Relaxed crystal structures

Cs2TeF6 (P-3m1), relaxed in r2SCAN:
{"group": "P-3m1", "cell": {"a": 6.476, "c": 4.998}, "sites": [["Cs", "2d", "1/3", "2/3", 0.2985], ["Te", "1a", 0, 0, 0], ["F", "6i", 0.1568, 0.8432, 0.7756]]}

Tl2PdF6 (P-3m1), relaxed in r2SCAN:
{"group": "P-3m1", "cell": {"a": 5.898, "c": 4.753}, "sites": [["Tl", "2d", "1/3", "2/3", 0.3003], ["Pd", "1a", 0, 0, 0], ["F", "6i", 0.1576, 0.8424, 0.7776]]}

Tl2PdF6 (Fm-3m), relaxed in r2SCAN:
{"group": "Fm-3m", "cell": {"a": 8.546}, "sites": [["Tl", "8c", 0.25, 0.25, 0.25], ["Pd", "4a", 0, 0, 0], ["F", "24e", 0.2245, 0, 0]]}

Tl2NiF6 (Fm-3m), relaxed in r2SCAN:
{"group": "Fm-3m", "cell": {"a": 8.445}, "sites": [["Tl", "8c", 0.25, 0.25, 0.25], ["Ni", "4a", 0, 0, 0], ["F", "24e", 0.2108, 0, 0]]}

Ag2PdF6 (P-31m), relaxed in r2SCAN:
{"group": "P-31m", "cell": {"a": 5.492, "c": 4.882}, "sites": [["Ag", "2d", "1/3", "2/3", 0.5], ["Pd", "1a", 0, 0, 0], ["F", "6k", 0.2909, 0, 0.2301]]}
